Relaxed structures from a DFT study of atomic H adsorbed on Ru(10-15) precovered with 11.8 O per nm²

They can include metastable forms and reference structures, such as a clean host or a free molecule. Learned potentials proposed many of the starting structures, and made any amorphous part.

A slab (HO16Ru80), relaxed in rev-vdW-DF2 with the first 40 atoms held:
97
Lattice="12.5651 0 0 -1.1695 10.7792 0 0 0 22.5" pbc="T T F"
Ru 6.883 0.747 6
Ru 6.591 3.442 6
Ru 6.299 6.136 6
Ru 6.006 8.831 6
Ru 0.308 0.034 6.134
Ru 0.016 2.728 6.134
Ru -0.276 5.423 6.134
Ru -0.569 8.118 6.134
Ru 4.544 1.856 6.804
Ru 4.252 4.551 6.804
Ru 3.96 7.246 6.804
Ru 3.667 9.941 6.804
Ru 10.535 1.143 6.937
Ru 10.242 3.838 6.937
Ru 9.95 6.533 6.937
Ru 9.657 9.227 6.937
Ru 2.498 0.271 7.607
Ru 2.205 2.966 7.607
Ru 1.913 5.661 7.607
Ru 1.621 8.355 7.607
Ru 8.196 2.252 7.741
Ru 7.903 4.947 7.741
Ru 7.611 7.642 7.741
Ru 7.318 10.337 7.741
Ru 0.159 1.381 8.411
Ru -0.134 4.075 8.411
Ru -0.426 6.77 8.411
Ru -0.718 9.465 8.411
Ru 6.149 0.667 8.544
Ru 5.857 3.362 8.544
Ru 5.564 6.057 8.544
Ru 5.272 8.752 8.544
Ru 10.385 2.49 9.214
Ru 10.092 5.185 9.214
Ru 9.8 7.88 9.214
Ru 9.508 10.574 9.214
Ru 3.81 1.777 9.348
Ru 3.518 4.471 9.348
Ru 3.225 7.166 9.348
Ru 2.933 9.861 9.348
Ru 8.358 0.905 9.995
Ru 8.062 3.603 9.994
Ru 7.779 6.295 9.999
Ru 7.473 8.988 9.999
Ru 1.761 0.172 10.13
Ru 1.452 2.897 10.101
Ru 1.159 5.564 10.107
Ru 0.879 8.296 10.132
Ru 5.939 2.008 10.832
Ru 5.669 4.715 10.845
Ru 5.367 7.41 10.793
Ru 5.09 10.075 10.823
Ru 11.994 1.303 10.933
Ru 11.683 3.992 10.912
Ru 11.413 6.693 10.934
Ru 11.113 9.387 10.905
Ru 3.988 0.43 11.63
Ru 3.399 5.822 11.635
Ru 3.703 3.137 11.651
Ru 3.114 8.508 11.671
Ru 9.688 2.41 11.816
Ru 9.401 5.096 11.798
Ru 9.146 7.794 11.799
Ru 8.832 10.515 11.799
Ru 1.572 1.587 12.376
Ru 1.251 4.213 12.403
Ru 0.99 6.879 12.373
Ru 7.528 0.803 12.476
Ru 7.234 3.525 12.489
Ru 0.646 9.61 12.489
Ru 6.979 6.223 12.566
Ru 6.704 8.919 12.578
Ru 12.204 0.088 13.223
O 9.307 1.009 13.223
O 9.019 3.701 13.223
O 8.833 6.375 13.198
Ru 11.362 7.916 13.231
O 8.604 9.133 13.203
O 2.861 0.346 13.28
Ru 11.911 2.657 13.289
O 2.555 3.023 13.327
Ru 11.63 5.342 13.291
O 2.244 5.682 13.298
O 1.979 8.347 13.315
Ru 5.447 1.963 13.411
Ru 5.101 4.626 13.412
Ru 4.775 7.354 13.393
Ru 4.518 10.019 13.368
O 6.627 7.547 14.054
O -0.444 9.502 14.21
H 4.318 8.626 14.531
O 11.835 1.231 14.648
O 11.497 3.969 14.613
O 5.498 0.504 14.707
O 4.566 5.936 14.668
O 11.33 6.725 14.664
O 5.263 3.272 14.767

A slab (HO16Ru80), relaxed in rev-vdW-DF2 with the first 40 atoms held:
97
Lattice="12.5651 0 0 -1.1695 10.7792 0 0 0 22.5" pbc="T T F"
Ru 6.883 0.747 6
Ru 6.591 3.442 6
Ru 6.299 6.136 6
Ru 6.006 8.831 6
Ru 0.308 0.034 6.134
Ru 0.016 2.728 6.134
Ru -0.276 5.423 6.134
Ru -0.569 8.118 6.134
Ru 4.544 1.856 6.804
Ru 4.252 4.551 6.804
Ru 3.96 7.246 6.804
Ru 3.667 9.941 6.804
Ru 10.535 1.143 6.937
Ru 10.242 3.838 6.937
Ru 9.95 6.533 6.937
Ru 9.657 9.227 6.937
Ru 2.498 0.271 7.607
Ru 2.205 2.966 7.607
Ru 1.913 5.661 7.607
Ru 1.621 8.355 7.607
Ru 8.196 2.252 7.741
Ru 7.903 4.947 7.741
Ru 7.611 7.642 7.741
Ru 7.318 10.337 7.741
Ru 0.159 1.381 8.411
Ru -0.134 4.075 8.411
Ru -0.426 6.77 8.411
Ru -0.718 9.465 8.411
Ru 6.149 0.667 8.544
Ru 5.857 3.362 8.544
Ru 5.564 6.057 8.544
Ru 5.272 8.752 8.544
Ru 10.385 2.49 9.214
Ru 10.092 5.185 9.214
Ru 9.8 7.88 9.214
Ru 9.508 10.574 9.214
Ru 3.81 1.777 9.348
Ru 3.518 4.471 9.348
Ru 3.225 7.166 9.348
Ru 2.933 9.861 9.348
Ru 8.374 0.907 9.997
Ru 8.055 3.592 9.981
Ru 7.785 6.307 9.982
Ru 7.469 8.992 9.979
Ru 1.75 0.179 10.126
Ru 1.452 2.871 10.078
Ru 1.177 5.57 10.12
Ru 0.865 8.296 10.097
Ru 5.974 2.01 10.798
Ru 5.679 4.694 10.791
Ru 5.382 7.418 10.797
Ru 5.1 10.088 10.802
Ru 11.994 1.299 10.93
Ru 11.681 4.007 10.93
Ru 11.114 9.37 10.925
Ru 11.391 6.7 10.97
Ru 3.897 0.413 11.598
Ru 3.66 3.134 11.615
Ru 3.351 5.811 11.574
Ru 3.074 8.504 11.604
Ru 9.661 2.415 11.816
Ru 9.363 5.096 11.806
Ru 9.104 7.792 11.814
Ru 8.802 10.503 11.805
Ru 1.59 1.563 12.321
Ru 1.27 4.283 12.421
Ru 0.995 6.811 12.404
Ru 0.686 9.681 12.426
Ru 7.52 0.813 12.611
Ru 7.196 3.502 12.569
Ru 6.903 6.202 12.576
Ru 6.649 8.901 12.581
Ru 12.245 0.09 13.19
O 9.351 1.013 13.209
O 9.019 3.711 13.2
O 8.722 6.383 13.183
O 8.506 9.099 13.211
Ru 11.902 2.602 13.282
O 2.56 2.984 13.304
Ru 11.677 5.294 13.272
H 3.546 5.848 13.349
Ru 11.31 7.976 13.341
O 1.971 8.376 13.252
Ru 5.367 1.881 13.37
Ru 5.082 4.691 13.363
Ru 4.804 7.295 13.363
Ru 4.482 10.083 13.376
O 3.975 0.41 13.65
O 1.016 5.541 13.984
O -0.376 9.473 14.145
O 6.159 3.366 14.358
O 6.012 6.109 14.427
O 5.591 8.814 14.352
O 6.61 0.716 14.452
O 11.301 3.878 14.53
O 10.855 6.666 14.49
O 11.863 1.189 14.649

A slab (HO16Ru80), relaxed in rev-vdW-DF2 with the first 40 atoms held:
97
Lattice="12.5651 0 0 -1.1695 10.7792 0 0 0 22.5" pbc="T T F"
Ru 6.883 0.747 6
Ru 6.591 3.442 6
Ru 6.299 6.136 6
Ru 6.006 8.831 6
Ru 0.308 0.034 6.134
Ru 0.016 2.728 6.134
Ru -0.276 5.423 6.134
Ru -0.569 8.118 6.134
Ru 4.544 1.856 6.804
Ru 4.252 4.551 6.804
Ru 3.96 7.246 6.804
Ru 3.667 9.941 6.804
Ru 10.535 1.143 6.937
Ru 10.242 3.838 6.937
Ru 9.95 6.533 6.937
Ru 9.657 9.227 6.937
Ru 2.498 0.271 7.607
Ru 2.205 2.966 7.607
Ru 1.913 5.661 7.607
Ru 1.621 8.355 7.607
Ru 8.196 2.252 7.741
Ru 7.903 4.947 7.741
Ru 7.611 7.642 7.741
Ru 7.318 10.337 7.741
Ru 0.159 1.381 8.411
Ru -0.134 4.075 8.411
Ru -0.426 6.77 8.411
Ru -0.718 9.465 8.411
Ru 6.149 0.667 8.544
Ru 5.857 3.362 8.544
Ru 5.564 6.057 8.544
Ru 5.272 8.752 8.544
Ru 10.385 2.49 9.214
Ru 10.092 5.185 9.214
Ru 9.8 7.88 9.214
Ru 9.508 10.574 9.214
Ru 3.81 1.777 9.348
Ru 3.518 4.471 9.348
Ru 3.225 7.166 9.348
Ru 2.933 9.861 9.348
Ru 8.363 0.906 9.989
Ru 8.07 3.609 9.987
Ru 7.777 6.3 9.997
Ru 7.485 8.982 9.987
Ru 1.735 0.189 10.113
Ru 1.45 2.877 10.097
Ru 1.158 5.581 10.133
Ru 0.863 8.279 10.097
Ru 5.952 2.02 10.802
Ru 5.691 4.712 10.817
Ru 5.4 7.4 10.818
Ru 5.076 10.082 10.805
Ru 11.998 1.304 10.932
Ru 11.68 4.004 10.922
Ru 11.387 6.682 10.922
Ru 11.115 9.379 10.934
Ru 3.284 5.81 11.532
Ru 3.968 0.431 11.617
Ru 3.693 3.133 11.659
Ru 3.107 8.51 11.66
Ru 9.703 2.396 11.812
Ru 9.375 5.118 11.824
Ru 9.079 7.793 11.826
Ru 8.825 10.508 11.812
Ru 1.566 1.525 12.394
Ru 1.251 4.24 12.359
Ru 0.954 6.9 12.363
Ru 0.686 9.625 12.392
Ru 7.577 0.822 12.454
Ru 7.222 3.479 12.56
Ru 6.889 6.201 12.64
Ru 6.632 8.933 12.569
O 9.327 1.007 13.235
O 9.06 3.695 13.185
Ru 11.635 5.344 13.241
O 8.729 6.399 13.22
O 8.478 9.111 13.196
O 2.865 0.31 13.312
Ru 5.39 1.967 13.328
Ru 11.928 2.631 13.275
O 2.531 3.059 13.323
Ru 11.328 8.083 13.271
O 1.952 8.332 13.32
Ru 4.514 10.014 13.329
Ru 11.074 10.741 13.291
Ru 5.141 4.498 13.481
O 3.711 5.855 13.48
Ru 4.814 7.488 13.482
H 1.094 5.574 13.63
O 6.388 3.36 14.426
O 6.021 6.107 14.449
O 5.787 8.867 14.429
O 11.393 3.956 14.549
O 11.064 6.658 14.523
O 5.458 0.594 14.631
O 11.818 1.277 14.618
O 10.942 9.367 14.626

A slab (HO16Ru80), relaxed in rev-vdW-DF2 with the first 40 atoms held:
97
Lattice="12.5651 0 0 -1.1695 10.7792 0 0 0 22.5" pbc="T T F"
Ru 6.883 0.747 6
Ru 6.591 3.442 6
Ru 6.299 6.136 6
Ru 6.006 8.831 6
Ru 0.308 0.034 6.134
Ru 0.016 2.728 6.134
Ru -0.276 5.423 6.134
Ru -0.569 8.118 6.134
Ru 4.544 1.856 6.804
Ru 4.252 4.551 6.804
Ru 3.96 7.246 6.804
Ru 3.667 9.941 6.804
Ru 10.535 1.143 6.937
Ru 10.242 3.838 6.937
Ru 9.95 6.533 6.937
Ru 9.657 9.227 6.937
Ru 2.498 0.271 7.607
Ru 2.205 2.966 7.607
Ru 1.913 5.661 7.607
Ru 1.621 8.355 7.607
Ru 8.196 2.252 7.741
Ru 7.903 4.947 7.741
Ru 7.611 7.642 7.741
Ru 7.318 10.337 7.741
Ru 0.159 1.381 8.411
Ru -0.134 4.075 8.411
Ru -0.426 6.77 8.411
Ru -0.718 9.465 8.411
Ru 6.149 0.667 8.544
Ru 5.857 3.362 8.544
Ru 5.564 6.057 8.544
Ru 5.272 8.752 8.544
Ru 10.385 2.49 9.214
Ru 10.092 5.185 9.214
Ru 9.8 7.88 9.214
Ru 9.508 10.574 9.214
Ru 3.81 1.777 9.348
Ru 3.518 4.471 9.348
Ru 3.225 7.166 9.348
Ru 2.933 9.861 9.348
Ru 8.368 0.905 9.988
Ru 8.064 3.597 9.985
Ru 7.777 6.301 9.985
Ru 7.471 8.991 9.975
Ru 1.762 0.179 10.132
Ru 1.441 2.877 10.073
Ru 1.162 5.578 10.125
Ru 0.856 8.283 10.092
Ru 5.976 2.011 10.807
Ru 5.688 4.7 10.804
Ru 5.395 7.412 10.807
Ru 5.109 10.087 10.806
Ru 11.988 1.291 10.921
Ru 11.676 4.012 10.927
Ru 11.099 9.372 10.922
Ru 11.399 6.705 10.966
Ru 3.291 5.803 11.537
Ru 3.877 0.414 11.559
Ru 3.086 8.513 11.646
Ru 3.671 3.122 11.677
Ru 9.671 2.39 11.807
Ru 9.379 5.115 11.803
Ru 9.098 7.776 11.809
Ru 8.814 10.521 11.8
Ru 1.577 1.561 12.317
Ru 1.266 4.222 12.35
Ru 0.972 6.835 12.386
Ru 0.668 9.667 12.422
Ru 7.526 0.814 12.612
Ru 7.25 3.508 12.553
Ru 6.897 6.198 12.601
Ru 6.693 8.906 12.561
Ru 12.239 0.089 13.202
O 9.359 1.01 13.229
O 9.079 3.708 13.187
O 8.718 6.385 13.204
O 8.555 9.106 13.193
Ru 11.92 2.628 13.289
O 2.518 2.99 13.346
Ru 11.628 5.253 13.261
Ru 11.301 7.966 13.337
O 1.938 8.352 13.268
Ru 5.382 2.024 13.43
Ru 5.115 4.519 13.447
Ru 4.797 7.458 13.435
Ru 4.526 9.95 13.424
O 3.664 5.853 13.507
O 4.171 0.441 13.557
H 1.013 5.554 13.669
O -0.381 9.465 14.147
O 6.595 0.71 14.415
O 6.387 3.391 14.385
O 6.01 6.107 14.411
O 5.803 8.83 14.375
O 10.88 6.645 14.496
O 11.49 3.941 14.622
O 11.934 1.211 14.655

A slab (HO16Ru80), relaxed in rev-vdW-DF2 with the first 40 atoms held:
97
Lattice="12.5651 0 0 -1.1695 10.7792 0 0 0 22.5" pbc="T T F"
Ru 6.883 0.747 6
Ru 6.591 3.442 6
Ru 6.299 6.136 6
Ru 6.006 8.831 6
Ru 0.308 0.034 6.134
Ru 0.016 2.728 6.134
Ru -0.276 5.423 6.134
Ru -0.569 8.118 6.134
Ru 4.544 1.856 6.804
Ru 4.252 4.551 6.804
Ru 3.96 7.246 6.804
Ru 3.667 9.941 6.804
Ru 10.535 1.143 6.937
Ru 10.242 3.838 6.937
Ru 9.95 6.533 6.937
Ru 9.657 9.227 6.937
Ru 2.498 0.271 7.607
Ru 2.205 2.966 7.607
Ru 1.913 5.661 7.607
Ru 1.621 8.355 7.607
Ru 8.196 2.252 7.741
Ru 7.903 4.947 7.741
Ru 7.611 7.642 7.741
Ru 7.318 10.337 7.741
Ru 0.159 1.381 8.411
Ru -0.134 4.075 8.411
Ru -0.426 6.77 8.411
Ru -0.718 9.465 8.411
Ru 6.149 0.667 8.544
Ru 5.857 3.362 8.544
Ru 5.564 6.057 8.544
Ru 5.272 8.752 8.544
Ru 10.385 2.49 9.214
Ru 10.092 5.185 9.214
Ru 9.8 7.88 9.214
Ru 9.508 10.574 9.214
Ru 3.81 1.777 9.348
Ru 3.518 4.471 9.348
Ru 3.225 7.166 9.348
Ru 2.933 9.861 9.348
Ru 8.36 0.91 9.995
Ru 8.073 3.603 9.987
Ru 7.784 6.29 10.002
Ru 7.466 8.989 9.996
Ru 1.756 0.175 10.133
Ru 1.448 2.898 10.101
Ru 1.156 5.564 10.106
Ru 0.88 8.296 10.135
Ru 5.957 2.018 10.818
Ru 5.687 4.711 10.834
Ru 5.361 7.409 10.799
Ru 5.082 10.075 10.822
Ru 11.993 1.301 10.933
Ru 11.688 3.993 10.914
Ru 11.41 6.694 10.934
Ru 11.11 9.387 10.903
Ru 3.965 0.415 11.623
Ru 3.38 5.826 11.627
Ru 3.697 3.132 11.652
Ru 3.118 8.509 11.669
Ru 9.68 2.414 11.822
Ru 9.395 5.099 11.803
Ru 9.143 7.795 11.795
Ru 8.827 10.522 11.799
Ru 1.571 1.596 12.381
Ru 1.259 4.212 12.406
Ru 0.988 6.88 12.374
Ru 7.549 0.791 12.468
Ru 0.642 9.608 12.487
Ru 7.209 3.517 12.577
Ru 6.998 6.233 12.557
Ru 6.687 8.915 12.584
Ru 12.203 0.089 13.224
O 9.312 1.009 13.232
O 9.067 3.712 13.215
O 8.838 6.386 13.206
Ru 11.358 7.917 13.233
O 8.593 9.134 13.196
O 2.852 0.349 13.277
Ru 11.917 2.662 13.291
O 2.571 3.025 13.348
Ru 11.639 5.34 13.294
O 2.251 5.685 13.296
O 1.98 8.346 13.314
Ru 5.412 2.002 13.36
Ru 5.094 4.579 13.37
Ru 4.766 7.343 13.391
Ru 4.505 10.039 13.364
O 6.617 7.535 14.054
O -0.444 9.501 14.211
O 6.341 3.406 14.451
H 4.336 8.627 14.52
O 11.847 1.233 14.649
O 11.568 3.977 14.631
O 4.593 5.863 14.632
O 5.405 0.572 14.657
O 11.332 6.727 14.665

A slab (O16Ru80), relaxed in rev-vdW-DF2 with the first 40 atoms held:
96
Lattice="12.5651 0 0 -1.1695 10.7792 0 0 0 22.5" pbc="T T F"
Ru 6.883 0.747 6
Ru 6.591 3.442 6
Ru 6.299 6.136 6
Ru 6.006 8.831 6
Ru 0.308 0.034 6.134
Ru 0.016 2.728 6.134
Ru -0.276 5.423 6.134
Ru -0.569 8.118 6.134
Ru 4.544 1.856 6.804
Ru 4.252 4.551 6.804
Ru 3.96 7.246 6.804
Ru 3.667 9.941 6.804
Ru 10.535 1.143 6.937
Ru 10.242 3.838 6.937
Ru 9.95 6.533 6.937
Ru 9.657 9.227 6.937
Ru 2.498 0.271 7.607
Ru 2.205 2.966 7.607
Ru 1.913 5.661 7.607
Ru 1.621 8.355 7.607
Ru 8.196 2.252 7.741
Ru 7.903 4.947 7.741
Ru 7.611 7.642 7.741
Ru 7.318 10.337 7.741
Ru 0.159 1.381 8.411
Ru -0.134 4.075 8.411
Ru -0.426 6.77 8.411
Ru -0.718 9.465 8.411
Ru 6.149 0.667 8.544
Ru 5.857 3.362 8.544
Ru 5.564 6.057 8.544
Ru 5.272 8.752 8.544
Ru 10.385 2.49 9.214
Ru 10.092 5.185 9.214
Ru 9.8 7.88 9.214
Ru 9.508 10.574 9.214
Ru 3.81 1.777 9.348
Ru 3.518 4.471 9.348
Ru 3.225 7.166 9.348
Ru 2.933 9.861 9.348
Ru 8.374 0.908 9.998
Ru 8.052 3.591 9.984
Ru 7.786 6.308 9.986
Ru 7.465 8.991 9.981
Ru 1.748 0.18 10.125
Ru 1.451 2.87 10.079
Ru 1.177 5.57 10.127
Ru 0.865 8.294 10.097
Ru 5.977 2.013 10.796
Ru 5.686 4.697 10.781
Ru 5.389 7.415 10.785
Ru 5.103 10.085 10.8
Ru 11.993 1.301 10.931
Ru 11.684 4.007 10.932
Ru 11.113 9.369 10.926
Ru 11.394 6.701 10.973
Ru 3.899 0.413 11.602
Ru 3.656 3.136 11.61
Ru 3.359 5.81 11.583
Ru 3.068 8.501 11.601
Ru 9.657 2.417 11.822
Ru 9.361 5.092 11.812
Ru 9.102 7.796 11.822
Ru 8.797 10.5 11.809
Ru 1.592 1.565 12.323
Ru 1.289 4.288 12.429
Ru 1.015 6.808 12.416
Ru 0.691 9.673 12.421
Ru 7.515 0.813 12.61
Ru 7.178 3.509 12.586
Ru 6.898 6.201 12.574
Ru 6.63 8.89 12.597
Ru 12.246 0.089 13.186
O 9.344 1.012 13.208
O 9.006 3.707 13.208
O 8.72 6.383 13.188
O 8.487 9.1 13.217
Ru 11.901 2.604 13.282
O 2.572 2.983 13.31
Ru 5.048 4.716 13.299
Ru 11.686 5.289 13.272
Ru 4.775 7.266 13.296
Ru 11.314 7.974 13.346
O 1.986 8.373 13.264
Ru 5.358 1.865 13.354
Ru 4.47 10.098 13.36
O 3.959 0.409 13.656
O 1.025 5.537 13.991
O -0.372 9.477 14.138
O 5.523 8.798 14.348
O 6.087 3.368 14.353
O 5.939 6.102 14.414
O 6.608 0.717 14.451
O 11.298 3.878 14.53
O 10.859 6.663 14.489
O 11.818 1.179 14.637
